Relaxed crystal structures

EuZnSn (P63/mmc), relaxed in r2SCAN:
{"group": "P6_3/mmc", "cell": {"a": 4.587, "c": 8.617}, "sites": [["Eu", "2a", 0, 0, 0], ["Zn", "2c", "1/3", "2/3", 0.25], ["Sn", "2d", "1/3", "2/3", 0.75]]}

EuGaAl (P63/mmc), relaxed in r2SCAN:
{"group": "P6_3/mmc", "cell": {"a": 4.373, "c": 8.754}, "sites": [["Eu", "2a", 0, 0, 0], ["Ga", "2c", "1/3", "2/3", 0.25], ["Al", "2d", "1/3", "2/3", 0.75]]}
